Relaxed structures: F-43m InAs(110) on Imma MgB7(001)

5 cells of InAs(110) on 2 of MgB7(001), with [001] along [100]; the film is strained by −2.2% and −3.2% in the plane and +2.1% along its normal. The learned potential PET-MAD placed the film on the substrate, for up to three pairs of terminations. DFT then relaxed up to 6 Å on each side of the interface, with the rest of the substrate held and the rest of the film rigid, and the same atoms of each slab alone.

The interface (55 As, 224 B, 55 In and 32 Mg atoms), relaxed in r2SCAN+rVV10:
366
Lattice="5.9545 0 0 0 20.832 0 0 0 53.76" pbc="T T F"
Mg 4.224 2.604 7.13
Mg 4.224 13.02 7.13
B 2.976 0.795 7.733
B 2.973 4.412 7.73
B 2.976 11.211 7.733
B 2.973 14.828 7.73
B 2.128 5.84 7.9
B 3.811 5.856 7.898
B 2.132 9.782 7.897
B 3.813 9.765 7.899
B 2.128 16.256 7.9
B 3.811 16.272 7.898
B 2.132 20.198 7.897
B 3.813 20.181 7.899
Mg 0.066 7.788 7.99
Mg 0.066 18.203 7.99
B 0.018 1.772 8.361
B 0.018 3.437 8.361
B 0.018 12.188 8.361
B 0.018 13.853 8.361
B 1.458 0.854 8.644
B 1.456 4.353 8.647
B 1.458 11.27 8.644
B 1.456 14.769 8.647
B 4.506 0.82 8.664
B 4.503 4.387 8.667
B 4.506 11.236 8.664
B 4.503 14.803 8.667
B 2.967 6.96 8.971
B 2.97 8.664 8.971
B 2.967 17.376 8.971
B 2.97 19.079 8.971
B 2.972 1.749 9.258
B 2.972 3.457 9.257
B 2.972 12.165 9.258
B 2.972 13.873 9.257
B 1.463 6.008 9.483
B 4.486 6.025 9.483
B 1.463 9.613 9.48
B 4.486 9.598 9.483
B 1.463 16.424 9.483
B 4.486 16.441 9.483
B 1.463 20.029 9.48
B 4.486 20.014 9.483
B 5.952 8.891 10.05
B 5.952 19.307 10.05
B 5.952 6.729 10.055
B 5.952 17.145 10.055
B 2.047 0.68 10.387
B 3.905 0.677 10.392
B 2.049 4.525 10.388
B 3.904 4.53 10.393
B 2.047 11.096 10.387
B 3.905 11.093 10.392
B 2.049 14.941 10.388
B 3.904 14.946 10.393
Mg 0.053 2.602 10.507
B 2.976 6.04 10.532
B 2.977 9.583 10.533
Mg 0.053 13.018 10.507
B 2.976 16.456 10.532
B 2.977 19.998 10.533
Mg 1.499 7.813 11.135
Mg 4.457 7.813 11.143
Mg 1.499 18.229 11.135
Mg 4.457 18.229 11.143
B 0.001 6.072 11.725
B 0 9.551 11.721
B 0.001 16.488 11.725
B 0 19.967 11.721
B 0.939 0.661 11.823
B 5.013 0.662 11.821
B 0.94 4.546 11.823
B 5.014 4.545 11.821
B 0.939 11.077 11.823
B 5.013 11.078 11.821
B 0.94 14.962 11.823
B 5.014 14.961 11.821
Mg 2.977 2.604 12.048
Mg 2.977 13.02 12.048
B 2.977 6.684 12.211
B 2.977 8.94 12.211
B 2.977 17.1 12.211
B 2.977 19.356 12.211
B 1.471 6.022 12.783
B 4.483 6.022 12.783
B 1.471 9.601 12.783
B 4.483 9.601 12.783
B 1.471 16.438 12.783
B 4.484 16.438 12.783
B 1.471 20.017 12.783
B 4.484 20.017 12.783
B 0 1.733 12.946
B 0 3.475 12.946
B 0 12.149 12.946
B 0 13.891 12.946
B 0 6.941 13.343
B 0 8.683 13.343
B 0 17.357 13.343
B 0 19.099 13.343
B 1.471 0.815 13.506
B 4.483 0.815 13.506
B 1.471 4.394 13.506
B 4.484 4.394 13.506
B 1.471 11.23 13.506
B 4.483 11.23 13.506
B 1.471 14.809 13.506
B 4.484 14.809 13.506
B 2.977 1.476 14.078
B 2.977 3.732 14.078
B 2.977 11.892 14.078
B 2.977 14.148 14.078
Mg 2.977 7.812 14.241
Mg 2.977 18.228 14.241
B 0.927 5.874 14.466
B 5.027 5.874 14.466
B 0.927 9.75 14.466
B 5.027 9.75 14.466
B 0.927 16.29 14.466
B 5.027 16.29 14.466
B 0.927 20.166 14.466
B 5.027 20.166 14.466
B 0 0.861 14.571
B 0 4.347 14.571
B 0 11.277 14.571
B 0 14.763 14.571
Mg 1.489 2.604 15.168
Mg 4.466 2.604 15.168
Mg 1.489 13.02 15.168
Mg 4.466 13.02 15.168
B 2.977 0.861 15.764
B 2.977 4.347 15.764
B 2.977 11.277 15.764
B 2.977 14.763 15.764
B 2.05 5.874 15.869
B 3.904 5.874 15.869
B 2.05 9.75 15.869
B 3.904 9.75 15.869
B 2.05 16.29 15.869
B 3.904 16.29 15.869
B 2.05 20.166 15.869
B 3.904 20.166 15.869
Mg 0 7.812 16.094
Mg 0 18.228 16.094
B 0 1.476 16.257
B 0 3.732 16.257
B 0 11.892 16.257
B 0 14.148 16.257
B 1.506 0.815 16.829
B 4.448 0.815 16.829
B 1.506 4.394 16.829
B 4.448 4.394 16.829
B 1.506 11.23 16.829
B 4.448 11.23 16.829
B 1.506 14.809 16.829
B 4.448 14.809 16.829
B 2.977 6.941 16.993
B 2.977 8.683 16.993
B 2.977 17.357 16.993
B 2.977 19.099 16.993
B 2.977 1.733 17.389
B 2.977 3.475 17.389
B 2.977 12.149 17.389
B 2.977 13.891 17.389
B 1.506 6.022 17.552
B 4.448 6.022 17.552
B 1.506 9.601 17.552
B 4.448 9.601 17.552
B 1.506 16.438 17.552
B 4.448 16.438 17.552
B 1.506 20.017 17.552
B 4.448 20.017 17.552
B 0 6.684 18.125
B 0 8.94 18.125
B 0 17.1 18.125
B 0 19.356 18.125
Mg 0.263 2.604 18.294
Mg 5.774 13.021 18.323
B 3.92 0.647 18.497
B 2.055 0.651 18.51
B 2.053 4.554 18.51
B 3.916 4.564 18.491
B 2.036 11.083 18.492
B 3.894 11.077 18.514
B 2.033 14.958 18.494
B 3.892 14.963 18.512
B 2.974 6.077 18.618
B 2.977 9.558 18.61
B 2.973 16.483 18.611
B 2.981 19.966 18.628
Mg 1.487 7.824 19.233
Mg 1.488 18.221 19.249
Mg 4.481 7.823 19.262
Mg 4.486 18.22 19.297
Mg 3.31 2.624 19.8
B 0.014 6.061 19.825
B 5.95 9.573 19.817
B 5.945 16.459 19.826
B 0.966 0.685 19.919
B 5.045 0.666 19.906
B 0.952 4.537 19.919
B 5.039 4.558 19.895
B 0.904 11.111 19.884
B 4.984 11.078 19.926
B 0.893 14.922 19.895
B 4.978 14.951 19.928
B 0.011 19.988 19.862
Mg 2.741 13.051 20.011
B 2.978 6.671 20.317
B 2.982 8.985 20.296
B 2.972 17.03 20.304
B 2.981 19.391 20.349
B 1.475 9.678 20.84
B 0.036 1.78 20.949
B 1.493 5.978 20.897
B 4.473 6.009 20.87
B 4.478 9.628 20.911
B 1.454 16.343 20.86
B 4.467 16.393 20.916
B 1.488 20.072 20.916
B 4.471 20.056 20.945
B 0.01 3.471 20.968
B 5.909 12.167 20.97
B 5.898 13.854 20.975
B 0.006 6.929 21.434
B 0.028 8.72 21.436
B 0.008 17.309 21.464
B 5.945 19.129 21.504
B 1.533 0.915 21.648
B 4.494 0.916 21.57
B 4.451 4.357 21.581
B 1.472 11.327 21.557
B 1.447 14.69 21.586
B 1.488 4.323 21.657
B 4.431 11.275 21.657
B 4.413 14.733 21.656
B 3.033 1.787 21.897
B 2.997 3.465 21.923
B 2.95 12.084 22.087
B 2.935 13.92 22.12
Mg 2.554 7.952 22.264
Mg 2.456 18.04 22.255
B 0.021 1.027 22.544
B 0.854 5.779 22.534
B 5.06 5.804 22.5
B 0.928 9.885 22.496
B 0.882 16.126 22.53
B 5.916 4.265 22.564
B 5.149 9.817 22.556
B 5.943 11.424 22.583
B 5.911 14.595 22.594
B 5.094 16.206 22.571
B 0.898 20.287 22.564
B 5.101 20.375 22.598
Mg 1.567 2.559 23.63
In 4.576 2.717 23.942
As 0.25 12.985 23.965
Mg 3.613 12.963 24.109
In 2.3 10.49 24.221
In 2.344 15.485 24.171
As 4.241 17.273 24.19
As 4.365 6.432 24.316
As 4.408 8.925 24.32
As 4.334 0.008 24.507
In 1.8 6.234 24.545
In 1.998 19.764 24.552
As 1.319 2.4 26.349
In 5.303 4.225 26.413
In 5.512 16.969 26.479
In 5.786 12.87 26.619
As 1.282 15.027 26.614
In 5.649 8.754 26.705
As 1.31 10.734 26.689
In 5.721 0.322 26.772
As 1.179 18.982 26.828
As 0.875 6.415 26.878
In 2.494 2.464 28.719
As 4.196 12.9 28.748
As 4.133 0.43 28.833
As 4.149 4.444 28.781
In 2.633 6.54 28.81
As 4.137 8.652 28.832
In 2.627 14.999 28.831
As 4.237 17.012 28.787
In 2.693 10.786 28.873
In 2.737 19.092 28.896
In 5.602 0.337 31.002
As 1.193 2.421 31.002
In 5.602 4.504 31.002
As 1.193 6.587 31.002
In 5.602 8.67 31.002
As 1.193 10.754 31.002
In 5.602 12.837 31.002
As 1.193 14.92 31.002
In 5.602 17.003 31.002
As 1.193 19.086 31.002
As 4.171 0.338 33.2
In 2.625 2.421 33.201
As 4.171 4.504 33.2
In 2.625 6.587 33.201
As 4.171 8.67 33.2
In 2.625 10.753 33.201
As 4.171 12.837 33.2
In 2.625 14.92 33.201
As 4.171 17.003 33.2
In 2.625 19.086 33.201
In 5.602 0.337 35.399
As 1.193 2.421 35.398
In 5.602 4.504 35.399
As 1.193 6.587 35.398
In 5.602 8.67 35.399
As 1.193 10.754 35.398
In 5.602 12.837 35.399
As 1.193 14.92 35.398
In 5.602 17.003 35.399
As 1.193 19.086 35.398
As 4.171 0.338 37.597
In 2.625 2.421 37.597
As 4.171 4.504 37.597
In 2.625 6.587 37.597
As 4.171 8.67 37.597
In 2.625 10.753 37.597
As 4.171 12.837 37.597
In 2.625 14.92 37.597
As 4.171 17.003 37.597
In 2.625 19.086 37.597
In 5.602 0.337 39.795
As 1.193 2.421 39.795
In 5.602 4.504 39.795
As 1.193 6.587 39.795
In 5.602 8.67 39.795
As 1.193 10.754 39.795
In 5.602 12.837 39.795
As 1.193 14.92 39.795
In 5.602 17.003 39.795
As 1.193 19.086 39.795
As 4.205 0.341 42.017
In 2.65 2.424 41.953
As 4.205 4.507 42.017
In 2.65 6.591 41.953
As 4.205 8.674 42.017
In 2.65 10.757 41.953
As 4.205 12.84 42.017
In 2.65 14.923 41.953
As 4.205 17.007 42.017
In 2.65 19.09 41.953
As 1.187 2.428 44.142
As 1.187 6.594 44.142
As 1.187 10.761 44.142
As 1.187 14.927 44.142
As 1.187 19.093 44.142
In 5.589 0.344 44.279
In 5.589 4.511 44.279
In 5.589 8.677 44.279
In 5.589 12.843 44.279
In 5.589 17.01 44.279
In 3.076 2.427 45.905
In 3.076 6.594 45.905
In 3.076 10.76 45.905
In 3.076 14.926 45.905
In 3.076 19.093 45.905
As 4.403 0.344 46.659
As 4.403 4.51 46.659
As 4.403 8.676 46.659
As 4.403 12.843 46.659
As 4.403 17.009 46.659

The strained slab of F-43m InAs(110) alone (55 As and 55 In atoms), relaxed in r2SCAN+rVV10:
110
Lattice="5.9545 0 0 0 20.832 0 0 0 35.84" pbc="T T F"
As 4.347 0.355 6.662
As 4.349 4.523 6.661
As 4.35 8.69 6.661
As 4.349 12.855 6.662
As 4.347 17.021 6.662
In 3.022 2.441 7.413
In 3.021 6.607 7.414
In 3.021 10.773 7.413
In 3.019 14.938 7.412
In 3.019 19.104 7.412
In 5.534 0.357 9.038
In 5.534 4.524 9.038
In 5.536 8.69 9.038
In 5.535 12.855 9.038
In 5.535 17.022 9.038
As 1.132 2.44 9.176
As 1.134 6.607 9.178
As 1.133 10.773 9.177
As 1.134 14.939 9.176
As 1.133 19.106 9.176
As 4.151 0.354 11.303
As 4.152 4.52 11.303
As 4.152 8.685 11.302
As 4.152 12.852 11.302
As 4.152 17.02 11.303
In 2.596 2.437 11.363
In 2.596 6.603 11.363
In 2.596 10.769 11.363
In 2.596 14.936 11.363
In 2.596 19.103 11.363
In 5.55 0.35 13.523
As 1.141 2.433 13.523
In 5.55 4.516 13.523
As 1.141 6.6 13.523
In 5.55 8.683 13.523
As 1.141 10.766 13.523
In 5.55 12.849 13.523
As 1.141 14.933 13.523
In 5.55 17.015 13.523
As 1.141 19.099 13.523
As 4.119 0.35 15.721
In 2.573 2.433 15.721
As 4.119 4.517 15.721
In 2.573 6.6 15.721
As 4.119 8.683 15.721
In 2.573 10.766 15.721
As 4.119 12.849 15.721
In 2.573 14.932 15.721
As 4.119 17.016 15.721
In 2.573 19.099 15.721
In 5.55 0.35 17.919
As 1.141 2.433 17.919
In 5.55 4.516 17.919
As 1.141 6.6 17.919
In 5.55 8.683 17.919
As 1.141 10.766 17.919
In 5.55 12.849 17.919
As 1.141 14.933 17.919
In 5.55 17.015 17.919
As 1.141 19.099 17.919
As 4.119 0.35 20.117
In 2.573 2.433 20.117
As 4.119 4.517 20.117
In 2.573 6.6 20.117
As 4.119 8.683 20.117
In 2.573 10.766 20.117
As 4.119 12.849 20.117
In 2.573 14.932 20.117
As 4.119 17.016 20.117
In 2.573 19.099 20.117
In 5.55 0.35 22.315
As 1.141 2.433 22.315
In 5.55 4.516 22.315
As 1.141 6.6 22.315
In 5.55 8.683 22.315
As 1.141 10.766 22.315
In 5.55 12.849 22.315
As 1.141 14.933 22.315
In 5.55 17.015 22.315
As 1.141 19.099 22.315
As 4.153 0.354 24.538
In 2.598 2.437 24.474
As 4.153 4.52 24.538
In 2.598 6.603 24.474
As 4.153 8.686 24.538
In 2.598 10.77 24.474
As 4.153 12.853 24.538
In 2.598 14.936 24.474
As 4.153 17.019 24.538
In 2.598 19.102 24.474
As 1.135 2.44 26.662
As 1.135 6.607 26.662
As 1.135 10.773 26.662
As 1.135 14.94 26.662
As 1.135 19.106 26.662
In 5.537 0.357 26.8
In 5.537 4.523 26.8
In 5.537 8.69 26.8
In 5.537 12.856 26.8
In 5.537 17.022 26.8
In 3.024 2.44 28.425
In 3.024 6.606 28.425
In 3.024 10.773 28.425
In 3.024 14.939 28.425
In 3.024 19.105 28.425
As 4.351 0.356 29.179
As 4.351 4.522 29.179
As 4.351 8.689 29.179
As 4.351 12.855 29.179
As 4.351 17.022 29.179
